Relaxed structures: IrSb on amorphous Al2O3

The learned potential PET-MAD made the oxide and the electrode by melting and quenching. DFT then relaxed the atoms toward forces of 0.1 eV/Å.

A periodic stack of oxide and electrode (Al58Ir28O87Sb28), relaxed in r2SCAN:
201
Lattice="10.5 0 0 0 10.5 0 0 0 27.6531" pbc="T T T"
O 8.063 8.482 0.03
Al 10.409 3.408 0.425
O 2.43 5.988 0.487
O 7.431 5.757 0.651
Al 0.789 6.423 0.682
O 1.695 3.29 1.049
O 4.806 1.759 1.138
O 9.599 1.96 1.196
O 4.625 4.655 1.169
O 10.357 5.019 1.311
O 3.004 9.643 1.333
O 7.201 0.27 1.399
O 7.04 3.269 1.351
Al 5.42 10.438 1.447
Al 10.468 0.428 1.583
Al 7.921 1.815 1.749
Al 7.784 9.065 1.737
Al 3.33 5.61 1.924
O 0.796 7.787 1.866
O 6.005 8.678 1.921
Al 5.37 3.228 1.977
O 1.386 1.108 2.284
Al 7.485 5.962 2.415
Al 2.341 8.428 2.423
O 9.466 9.674 2.359
O 3.598 7.24 2.639
O 8.313 7.521 2.61
Al 1.859 2.966 2.79
Al 2.954 0.442 2.854
O 4.725 0.121 3.115
Al 10.08 4.8 3.06
Al 9.949 7.972 3.145
Al 5.231 7.711 3.207
O 2.623 4.713 3.289
O 8.362 4.672 3.254
O 5.993 6.124 3.321
O 7.955 1.926 3.461
O 3.14 2.08 3.611
O 0.331 3.336 3.651
O 5.81 3.489 3.659
O 10.437 6.299 3.75
O 2.114 9.576 3.772
Al 7.603 3.483 4.369
O 5.249 8.624 4.705
Al 5.359 4.862 4.755
O 10.388 8.416 4.846
Al 5.4 10.39 4.762
O 10.186 0.673 4.87
Al 8.43 1.027 4.904
Al 2.831 5.228 5.114
Al 0.859 9.841 5.095
Al 0.097 2.425 5.209
O 4.291 6.259 5.238
O 7.002 0.207 5.282
Al 3.276 2.284 5.375
O 3.962 3.884 5.548
Al 0.083 6.699 5.488
O 8.859 2.706 5.566
O 6.895 4.613 5.603
O 4.125 0.729 5.78
O 1.643 2.481 5.918
O 1.565 5.982 5.917
Al 4.984 7.632 6.187
O 9.241 6.184 6.374
Al 7.608 5.891 6.595
O 1.636 10.007 6.591
O 6.444 7.078 6.849
Al 3.289 10.121 6.966
O 4.128 8.681 7.23
Sb 8.057 1.026 9.053
Sb 7.451 5.098 9.174
Sb 0.167 9.616 9.178
Sb 3.569 1.034 9.311
Sb 0.168 3.883 9.302
Sb 3.719 4.505 9.598
Sb 6.559 9.037 10.04
Ir 8.228 3.122 10.613
Ir 2.048 2.674 10.691
Sb 10.089 7.126 10.66
Ir 10.064 1.148 10.79
Sb 3.002 7.933 10.922
Ir 1.945 10.332 10.886
Ir 1.701 5.537 11.016
Ir 7.569 6.912 11.041
Ir 5.871 4.569 11.123
Ir 4.632 10.124 11.348
Ir 7.424 0.643 11.655
Sb 5.28 2.15 12.006
Ir 10.359 3.735 11.969
Ir 4.033 5.616 12.505
Ir 8.148 4.978 12.656
Sb 7.933 8.889 12.978
Sb 0.463 0.297 13.074
Ir 2.963 1.235 13.112
Sb 2.166 3.817 13.199
Ir 0.034 6.205 13.171
Ir 4.178 8.23 13.247
Sb 8.225 2.354 13.527
Ir 6.338 6.72 13.513
Ir 5.926 4.106 13.756
Ir 5.846 10.193 13.783
Sb 1.846 7.806 14.181
Ir 9.973 8.804 14.634
Ir 9.898 4.101 14.67
Ir 4.713 2.099 14.871
Sb 8.602 6.404 15.05
Ir 4.244 5.792 15.069
Ir 9.938 1.236 15.325
Ir 1.62 5.373 15.355
Ir 3.721 9.938 15.363
Sb 2.105 1.614 15.628
Sb 5.6 7.942 15.811
Sb 6.057 0.505 16.28
Sb 5.922 4.099 16.392
Ir 2.834 7.597 16.617
Ir 1.211 9.875 16.646
Ir 3.365 3.65 16.725
Sb 9.038 3.081 16.918
Sb 8.997 9.885 16.865
Sb 0.303 7.347 17.148
Sb 1.055 4.314 17.743
Sb 3.535 9.565 18.16
Sb 3.491 5.834 18.347
Sb 3.72 2.3 18.947
Sb 1.225 0.617 18.953
O 2.876 3.608 20.529
O 4.136 8.54 20.89
O 7.545 5 20.982
Al 2.984 5.325 21.048
O 7.17 10.071 21.158
Al 9.055 4.271 21.329
O 9.78 8.21 21.274
O 8.631 2.494 21.376
O 0.328 3.568 21.502
O 1.96 6.783 21.512
Al 5.601 9.16 21.542
O 6.658 7.65 21.555
Al 8.183 8.629 21.669
Al 6.312 5.903 21.761
O 1.117 1.227 21.909
Al 7.559 1.166 21.913
Al 2.033 2.841 21.853
O 4.554 5.522 21.85
Al 0.282 7.134 22.154
Al 3.178 7.992 22.215
Al 10.068 1.945 22.325
O 9.883 5.597 22.359
O 6.231 1.829 22.695
O 9.027 0.562 22.877
O 3.208 1.854 22.899
O 2.294 4.521 22.921
O 2.143 9.209 22.977
O 5.032 9.852 23.022
Al 2.124 0.462 23.118
Al 0.499 4.526 23.294
O 8.15 8.586 23.467
Al 4.805 2.111 23.573
O 6.668 5.861 23.577
Al 3.827 5.277 23.702
O 3.728 7.134 23.674
O 0.03 2.865 23.796
O 4.963 3.842 23.948
O 0.545 7.371 23.989
Al 7.107 7.43 24.275
Al 8.848 10.047 24.314
Al 6.553 4.355 24.547
O 7.942 3.257 24.608
Al 1.394 8.871 24.625
Al 5.628 10.059 24.62
O 1.304 0.22 24.679
O 7.285 0.071 24.972
O 10.387 5.005 24.951
O 5.753 8.303 25.034
O 4.852 1.128 25.085
Al 9.948 6.66 25.293
O 9.968 9.12 25.347
Al 9.744 3.322 25.35
Al 7.688 1.698 25.488
O 3.695 5.618 25.491
Al 4.173 7.385 25.496
O 9.406 1.305 25.596
O 8.13 6.85 25.616
O 2.813 8.667 25.909
Al 0.59 0.886 26.185
O 6.25 4.717 26.252
O 0.746 2.753 26.488
O 3.95 3.203 26.72
O 6.715 2.224 26.788
Al 5.023 1.68 26.885
O 0.004 7.184 26.939
O 2.35 0.906 26.95
O 9.039 3.799 26.971
Al 4.548 5.033 26.95
O 5.19 6.897 27.028
Al 7.001 7.036 27.145
Al 9.69 8.793 27.062
Al 2.403 2.647 27.242
Al 3.196 9.883 27.235
O 4.913 10.323 27.292
Al 7.367 4.048 27.463
O 0.094 10.232 27.581

A periodic stack of oxide and electrode (Al58Ir28O87Sb28), relaxed in r2SCAN:
201
Lattice="10.5 0 0 0 10.5 0 0 0 28.1693" pbc="T T T"
Al 1.556 0.456 0.019
O 7.327 3.374 0.264
O 10.078 4.634 0.331
Al 3.916 5.905 0.348
O 4.664 4.208 0.353
O 5.173 1.28 0.535
O 7.363 5.86 0.534
Al 6.923 1.693 0.583
Al 4.022 2.607 0.848
O 2.896 9.823 0.762
Al 4.701 10.021 0.793
O 2.242 5.903 1.019
Al 2.25 7.976 1.029
Al 8.442 4.576 1.105
Al 6.805 7.514 1.218
O 0.458 8.121 1.322
Al 0.741 5.236 1.547
O 5.131 6.687 1.53
O 0.924 1.07 1.69
O 6.099 9.366 1.721
O 7.355 1.314 2.222
O 3.526 2.408 2.541
O 10.009 6.128 2.453
O 9.222 9.672 2.507
O 1.341 4.011 2.642
O 3.058 7.799 2.64
Al 1.731 2.296 2.683
O 7.784 7.562 2.66
Al 7.464 10.065 2.737
O 8.517 4.034 2.753
Al 9.649 7.921 2.837
Al 10.438 0.366 3.21
Al 4.4 6.599 3.179
Al 7.808 2.599 3.565
O 3.814 4.982 3.628
Al 9.187 5.389 3.896
O 9.104 1.369 3.988
O 1.159 1.455 4.099
O 6.036 2.904 4.065
Al 4.222 3.19 4.103
Al 2.186 8.291 4.064
O 0.781 9.354 4.134
Al 1.937 4.875 4.251
O 7.096 9.47 4.335
O 5.381 7.321 4.507
O 9.369 7.352 4.546
Al 7.288 7.555 4.459
O 7.526 5.725 4.644
O 0.135 4.796 4.755
O 2.03 6.66 4.778
O 3.373 9.176 4.985
O 2.593 3.381 5.054
O 8.256 3.236 5.343
O 4.496 1.684 5.541
Al 1.556 2.066 5.7
Al 9.084 1.629 5.808
Al 3.835 0.122 5.933
Al 6.14 2.397 5.87
Al 4.533 8.091 5.892
Al 0.694 9.747 6.008
Al 7.521 4.704 6.089
Al 7.056 9.818 6.066
O 9.715 0.038 6.24
O 7.299 1.07 6.263
O 7.703 8.133 6.346
O 2.089 0.455 6.371
Al 9.326 7.342 6.356
O 0.066 2.66 6.471
Al 10.46 4.466 6.499
O 5.285 9.62 6.488
Al 1.919 6.78 6.646
O 0.531 8.05 6.66
O 6.159 3.896 6.756
O 9.012 5.551 6.788
O 3.511 7.31 7.001
O 1.302 5.283 7.168
Sb 8.979 7.506 9.844
Sb 2.552 9.508 9.945
Sb 10.008 0.361 10.028
Sb 10.007 4.087 10.014
Sb 5.101 5.638 10.004
Sb 2.631 2.078 10.162
Sb 6.805 2.819 10.353
Sb 1.802 6.496 10.393
Sb 5.928 9.628 10.398
Ir 7.642 5.368 10.536
Ir 0.473 8.627 11.34
Ir 4.499 3.413 11.506
Ir 8.266 9.449 11.517
Ir 3.896 0.363 11.822
Ir 0.385 2.306 11.784
Ir 10.037 5.938 11.948
Ir 6.22 7.366 11.941
Ir 8.517 3.641 12.297
Ir 3.639 6.128 12.277
Sb 1.467 0.169 12.843
Sb 8.578 1.13 12.85
Ir 6.295 4.849 12.802
Sb 2.352 3.921 12.898
Ir 6.216 10.234 13.099
Sb 4.179 8.602 13.268
Sb 8.485 7.691 13.358
Sb 1.392 7.214 13.475
Sb 4.855 1.991 13.805
Ir 0.198 3.394 14.24
Ir 5.391 6.516 14.421
Ir 9.882 5.94 14.745
Sb 8.156 3.976 14.843
Ir 6.79 8.532 15.188
Ir 1.264 9.545 15.179
Ir 2.807 3.108 15.33
Ir 5.486 4.096 15.351
Sb 8.832 0.512 15.608
Ir 5.698 0.292 15.736
Ir 9.478 8.434 15.912
Ir 3.957 8.436 15.963
Sb 3.489 5.615 16.078
Ir 1.402 7.114 16.238
Sb 3.145 0.461 16.322
Ir 0.716 1.695 16.279
Ir 7.407 6.147 16.282
Ir 7.229 2.319 16.629
Ir 0.627 4.433 16.616
Ir 4.644 2.332 17.334
Sb 6.027 8.218 17.628
Sb 9.658 6.396 17.723
Sb 0.166 9.976 17.842
Sb 9.487 2.834 17.944
Sb 6.056 4.53 18.003
Sb 2.347 3.159 18.174
Sb 2.549 8.298 18.258
Sb 6.281 0.702 18.518
O 4.608 8.497 20.924
O 1.496 2.187 21.108
O 7.584 7.229 21.286
O 2.539 5.126 21.547
O 1.636 9.614 21.516
Al 5.924 7.601 21.611
Al 0.987 0.74 21.845
O 7.008 2.909 21.791
O 5.507 5.723 21.842
Al 3.243 8.991 21.858
O 0.02 7.099 22.019
Al 1.954 3.485 22.111
O 9.96 10.453 22.226
Al 6.733 4.508 22.341
Al 1.417 6.154 22.494
Al 8.765 6.835 22.452
Al 4.021 5.129 22.558
O 2.775 7.429 22.588
Al 0.164 8.856 22.646
O 3.551 3.398 22.953
O 0.748 4.4 23.081
O 6.067 8.665 23.101
Al 7.037 1.872 23.195
O 8.116 5.309 23.24
O 7.866 0.345 23.264
O 3.512 10.072 23.336
O 8.996 8.236 23.54
O 0.902 1.279 23.649
Al 9.529 0.944 23.775
Al 7.606 9.232 23.807
O 5.911 3.899 23.878
O 5.545 1.171 23.971
O 8.473 2.534 24.206
Al 4.463 2.55 24.236
O 4.181 5.885 24.223
O 1.137 9.111 24.184
Al 5.098 9.797 24.154
Al 3.025 7.279 24.308
O 1.532 6.361 24.428
Al 2.153 0.232 24.509
Al 8.174 4.228 24.74
Al 0.777 4.852 24.764
O 3.13 1.622 25.046
O 4.061 8.427 25.167
Al 5.277 4.952 25.286
O 6.692 9.426 25.339
O 9.533 -0.001 25.369
O 9.696 4.681 25.552
O 4.33 3.557 25.826
Al 0.377 9.28 25.778
O 6.942 4.676 26.009
O 1.526 3.985 26.149
Al 2.815 2.777 26.316
O 1.7 10.399 26.322
Al 4.515 7.856 26.729
O 10.413 7.903 26.674
Al 9.324 0.802 26.937
O 5.104 6.119 26.893
Al 10.412 3.869 26.963
Al 7.022 9.515 27.044
O 10.11 2.247 27.161
O 7.627 0.642 27.489
O 5.352 9.164 27.521
Al 6.336 4.771 27.717
O 3.227 7.482 27.789
O 10.29 10.231 27.942
O 2.655 2.098 27.958
O 7.972 8.43 28.114
Al 9.817 8.536 28.154

A periodic stack of oxide and electrode (Al58Ir28O87Sb28), relaxed in r2SCAN:
201
Lattice="10.5 0 0 0 10.5 0 0 0 28.0132" pbc="T T T"
O 5.02 2.176 0.059
O 4.35 5.112 0.054
O 0.072 7.143 0.23
O 6.321 10.125 0.236
O 7.176 3.883 0.282
Al 6.206 8.414 0.428
Al 5.493 3.853 0.551
O 0.792 1.437 0.675
Al 0.991 3.201 0.878
O 7.902 7.907 0.859
Al 2.843 5.089 1.018
Al 6.106 1.08 1.073
O 0.885 9.34 1.211
O 4.763 8.139 1.355
Al 8.302 3.354 1.471
O 7.792 1.593 1.664
O 2.596 3.433 1.697
O 10.054 3.724 1.767
O 2.066 6.362 1.961
Al 0.682 7.62 1.958
Al 1.189 0.352 2.072
O 5.164 3.869 2.346
O 5.12 1.236 2.559
O 9.641 6.718 2.645
O 6.468 6.631 2.734
Al 8.042 7.518 2.686
O 2.699 0.817 2.811
Al 3.734 2.587 2.788
Al 8.481 0.464 2.854
O 7.996 4.394 2.856
Al 4.942 7.547 2.957
O 10.252 0.463 3.073
O 7.885 9.3 3.128
Al 6.347 4.913 3.206
Al 9.74 4.981 3.279
Al 4.186 0.079 3.509
O 4.044 6.238 3.74
O 1.287 7.966 3.727
Al 2.223 6.355 3.791
O 4.752 8.986 4.023
O 0.896 5.125 4.053
O 3.182 3.159 4.425
O 8.26 1.062 4.479
O 7.942 7.357 4.752
Al 10.241 0.619 4.877
O 6.375 4.937 4.94
Al 7.942 9.087 4.954
O 4.18 0.834 5.079
O 0.229 2.29 5.082
O 9.185 4.803 5.109
Al 0.571 8.568 5.298
O 9.562 9.539 5.373
O 1.343 10.237 5.473
Al 1.738 3.054 5.576
Al 4.252 5.94 5.617
O 2.499 6.158 5.626
Al 7.812 5.862 5.651
Al 4.233 2.543 5.822
Al 0.792 5.705 5.856
Al 5.087 8.935 5.926
O 6.705 9.934 5.94
Al 7.33 1.243 5.969
Al 9.634 3.358 6.11
O 5.295 7.229 6.109
Al 2.859 0.267 6.209
O 5.987 2.379 6.218
O 0.114 7.212 6.246
O 4.443 4.332 6.463
O 0.725 4.125 6.642
Al 6.203 4.129 6.599
O 2.699 2.005 6.678
O 8.58 2.173 6.78
O 3.76 9.489 6.882
O 7.503 5.092 7.193
Sb 4.999 0.477 9.547
Sb 8.242 9.213 9.76
Sb 8.597 1.989 10.116
Sb 5.665 4.13 10.137
Sb 4.233 7.425 10.144
Sb 8.524 6.088 10.152
Sb 1.553 0.999 10.684
Sb 1.398 4.718 10.893
Sb 0.817 8.143 11.186
Ir 6 9.206 11.188
Ir 6.258 1.721 11.379
Ir 6.254 6.426 11.485
Ir 9.837 10.439 11.539
Ir 7.829 4.048 11.771
Ir 3.81 5.236 11.814
Ir 3.845 0.267 11.892
Ir 10.35 2.845 11.929
Ir 8.438 8.038 12.12
Ir 10.035 5.8 12.375
Sb 3.8 2.773 12.461
Ir 3.981 8.031 12.716
Sb 7.523 10.386 13.107
Ir 1.699 9.553 13.188
Ir 1.816 4.088 13.592
Sb 6.2 4.069 13.828
Sb 0.264 1.119 13.884
Ir 8.296 2.287 13.886
Sb 6.266 7.358 13.917
Ir 5.492 1.397 13.981
Sb 10.397 7.87 14.209
Sb 9.853 4.336 14.482
Ir 2.739 1.55 14.562
Sb 3.042 6.202 14.624
Sb 4.087 9.731 14.81
Ir 8.058 8.794 15.109
Ir 3.585 3.785 15.822
Ir 5.526 5.695 15.772
Ir 9.418 0.615 16.044
Ir 1.581 9.818 16.026
Sb 6.91 1.681 16.142
Ir 7.723 4.219 16.103
Ir 1.05 2.824 16.244
Ir 1.301 7.149 16.4
Ir 5.55 8.303 16.533
Ir 7.91 6.681 16.844
Ir 10.056 5.12 17.009
Sb 3.145 1.435 17.147
Ir 9.754 8.679 17.095
Sb 2.102 4.913 17.705
Sb 3.189 8.401 17.679
Sb 7.327 9.748 17.73
Sb 5.454 3.873 17.759
Sb 9.387 2.794 17.866
Sb 0.437 0.171 18.244
Sb 5.988 6.631 18.537
Sb 9.641 6.833 18.868
O 3.821 7.378 20.933
O 9.386 2.724 21.148
O 2.18 4.722 21.125
O 5.619 9.957 21.068
Al 2.54 6.354 21.429
O 0.933 7.266 21.512
O 6.448 2.483 21.685
O 8.093 5.304 21.743
Al 4.449 8.828 21.652
O 1.341 1.898 21.76
Al 8.019 3.449 21.758
O 2.863 9.791 21.767
Al 6.53 0.611 21.944
Al 9.504 6.571 21.861
Al 1.314 8.939 22.033
O 0.065 10.16 21.959
Al 10.113 1.479 22.102
O 3.704 2.369 22.16
Al 2.158 3.399 22.153
O 8.644 8.002 22.229
O 8.251 0.526 22.284
Al 2.664 0.91 22.404
Al 5.144 3.227 22.629
O 5.289 5.017 22.706
Al 9.062 9.555 22.749
Al 7.01 5.311 23.169
O 2.806 6.335 23.253
O 4.842 8.269 23.369
O 10.128 6.052 23.507
O 5.792 0.389 23.57
O 7.717 3.691 23.586
Al 4.552 6.47 23.761
O 1.253 8.545 23.77
O 10.204 2.155 23.853
Al 1.252 6.8 23.939
O 2.158 3.539 23.986
O 2.06 0.622 24.057
O 5.09 2.99 24.445
O 6.532 6.447 24.369
O 9.524 9.808 24.463
Al 8.822 2.835 24.734
Al 5.227 9.469 24.761
Al 5.995 1.526 24.898
Al 1.347 2.085 24.886
Al 0.821 9.939 24.853
Al 3.573 3.789 25.093
Al 9.716 5.722 25.25
O 4.134 5.498 25.349
O 7.742 1.475 25.399
O 6.985 9.143 25.385
O 0.893 6.222 25.592
O 9.383 4.124 25.725
Al 7.095 7.398 25.699
Al 8.391 10.269 25.74
O 4.918 0.518 25.832
O 4.207 8.393 25.861
O 0.527 0.961 26.019
O 8.763 7.024 26.134
O 2.879 2.549 26.166
O 1.252 9.07 26.362
Al 4.391 6.532 26.825
Al 2.9 8.855 26.949
Al 3.843 1.28 27.002
O 6.055 7.146 27.102
O 9.314 9.741 27.203
Al 1.242 6.31 27.275
O 2.804 7.104 27.464
Al 0.679 10.44 27.51
O 2.885 10.478 27.646
Al 9.178 8.005 27.658
O 1.475 4.669 27.902

A periodic stack of oxide and electrode (Al58Ir28O87Sb28), relaxed in r2SCAN:
201
Lattice="10.5 0 0 0 10.5 0 0 0 28.5178" pbc="T T T"
Al 3.237 1.432 0.219
Al 8.722 5.421 0.281
O 5.188 7.713 0.338
O 6.877 1.773 0.372
O 4.161 2.935 0.442
Al 1.524 5.643 0.415
O 4.585 0.129 0.51
Al 3.956 8.981 0.608
Al 6.345 0.139 0.709
O 8.189 3.769 0.68
Al 9.299 9.695 0.685
O 10.357 5.23 0.863
O 7.692 6.606 0.857
O 9.374 0.936 1.049
Al 5.882 3.269 0.986
O 0.688 9.655 0.983
O 1.73 7.249 1.15
Al 0.752 0.868 1.446
Al 6.118 6.605 1.457
Al 8.367 2.288 1.625
O 5.269 5.023 1.599
O 2.436 1.442 2.02
O 1.981 4.688 1.983
O 8.945 8.866 2.176
O 3.443 9.086 2.297
Al 3.678 4.941 2.445
O 6.276 9.953 2.44
Al 0.233 4.464 2.476
O 6.807 2.604 2.645
O 9.985 2.817 2.559
Al 2.337 7.75 2.728
O 6.361 7.33 3.089
Al 7.462 8.763 3.137
O 3.623 6.57 3.18
O 0.294 0.331 3.264
Al 10.145 9.194 3.445
Al 4.666 9.91 3.377
Al 3.071 2.202 3.47
O 4.012 3.729 3.667
O 4.483 1.132 3.798
O 10.114 5.151 3.895
O 1.013 8.114 3.852
Al 0.113 1.91 3.97
Al 6.14 1.857 4.122
Al 4.977 7.168 4.249
O 1.606 2.779 4.379
O 8.658 8.856 4.501
O 4.692 8.789 4.664
O 7.079 0.626 4.871
O 5.293 5.815 5.325
O 9.675 1.637 5.367
O 5.975 3.027 5.448
Al 4.611 4.157 5.383
Al 9.646 5.295 5.538
O 1.802 5.957 5.515
Al 1.031 7.491 5.616
Al 1.766 4.228 5.696
O 8.002 4.874 5.978
Al 8.279 0.749 6.055
O 9.847 6.987 6.064
Al 8.592 8.251 6.173
O 3.268 3.723 6.312
O 0.127 4.022 6.46
O 1.159 8.954 6.524
Al 6.618 5.953 6.578
Al 7.106 3.505 6.748
O 7.119 7.563 6.65
O 9.006 9.846 6.909
Al 10.024 2.443 6.95
O 8.208 2.218 7.209
Al 0.253 10.064 7.443
O 6.139 4.641 7.636
O 0.456 1.25 7.722
Sb 3.863 3.779 9.315
Sb 3.204 0.639 9.928
Sb 0.159 9.496 10.116
Sb 6.717 0.183 10.199
Sb 4.956 7.378 10.672
Sb 7.202 3.735 11.056
Sb 8.725 7.165 11.053
Ir 4.964 2.233 11.155
Sb 10.271 2.155 11.395
Ir 2.413 2.879 11.376
Ir 4.313 4.985 11.532
Sb 1.712 5.563 11.504
Ir 8.738 9.867 11.839
Ir 4.736 9.988 11.898
Ir 1.575 0.168 11.956
Ir 0.418 7.974 12.222
Ir 6.694 6.213 12.303
Ir 7.053 1.357 12.504
Sb 6.709 8.738 13.101
Ir 8.802 3.372 13.242
Sb 2.938 8.642 13.236
Ir 5.807 3.706 13.362
Ir 0.883 3.946 13.473
Ir 9.551 5.971 13.473
Sb 2.18 1.717 13.979
Ir 1.731 6.499 14.112
Sb 10.469 9.754 14.107
Sb 3.55 4.674 14.442
Ir 8.061 10.493 14.589
Sb 7.353 5.244 14.704
Sb 5.732 1.531 14.887
Ir 3.625 10.405 15.131
Sb 9.455 2.159 15.468
Ir 10.237 4.65 15.849
Sb 5.377 8.453 15.85
Sb 9.85 7.22 15.876
Ir 1.696 8.496 15.873
Ir 1.089 0.597 16.2
Ir 2.064 3.214 16.2
Ir 2.423 5.966 16.645
Ir 7.84 8.571 16.642
Ir 6.45 6.048 16.939
Ir 7.355 1.535 17.019
Ir 4.357 1.787 17.226
Sb 4.453 4.579 17.641
Sb 9.325 10.439 17.558
Sb 8.074 4.079 17.711
Ir 3.093 9.94 17.653
Ir 4.286 7.484 18.021
Ir 5.733 9.956 18.036
Sb 0.844 4.578 18.191
Sb 2.063 1.709 18.492
Sb 1.619 7.869 18.459
Sb 6.901 7.726 18.957
Sb 6.019 1.78 19.257
Sb 4.158 9.325 20.009
O 8.676 5.71 20.462
Al 9.496 4.431 21.305
O 10.445 8.299 21.309
O 10.425 2.906 21.412
O 3.121 3.872 21.401
Al 9.385 6.969 21.411
O 8.541 0.491 21.704
Al 1.755 2.849 21.895
O 1.979 1.138 22.015
O 0.04 5.634 22.096
O 5.82 5.665 22.08
O 8.124 3.587 22.225
Al 9.094 1.994 22.267
Al 4.222 4.819 22.33
O 7.998 7.855 22.342
Al 8.457 9.598 22.707
Al 0.748 8.555 22.791
O 2.408 9.089 22.912
Al 6.802 4.443 23
O 3.209 6.184 22.981
Al 6.551 7.045 22.999
Al 1.466 5.583 23.215
Al 2.814 0.388 23.302
O 1.477 3.8 23.415
O 5.289 3.647 23.49
O 10.022 9.518 23.646
Al 3.498 7.873 23.741
O 5.319 8.1 23.675
O 0.897 7.146 23.924
O 7.27 10.035 23.985
O 9.136 1.919 24.058
O 7.295 5.784 24.138
O 3.162 1.956 24.185
O 3.927 10.108 24.478
Al 5.655 9.761 24.692
Al 4.764 2.445 24.774
Al 2.272 3.425 24.986
Al 7.865 1.007 25.126
O 9.774 4.949 25.097
O 6.054 1.299 25.16
Al 9.767 3.145 25.25
O 1.941 5.277 25.294
Al 10.091 9.291 25.374
Al 0.409 6.344 25.506
O 3.05 7.846 25.464
Al 8.272 6.117 25.634
O 9.505 7.529 25.596
O 0.883 2.56 25.805
O 3.868 3.483 25.937
O 1.073 10.026 25.993
O 8.684 10.137 26.067
Al 3.34 9.562 26.222
O 8.406 2.476 26.266
O 5.202 9.134 26.379
Al 2.856 6.333 26.47
O 7.192 7.4 26.496
Al 1.447 1.115 26.712
O 4.63 6.06 26.67
O 3.181 0.795 26.914
Al 5.528 7.504 27.036
O 8.365 5.089 27.105
Al 8.209 8.714 27.087
O 1.136 6.8 27.183
Al 7.646 3.434 27.493
Al 4.33 4.28 27.459
O 6.028 3.95 27.751
O 2.787 8.826 27.848
O 2.807 5.096 27.916
O 9.772 8.529 27.92
Al 1.073 8.346 28.307
O 1.36 1.565 28.401
O 7.544 9.601 28.481
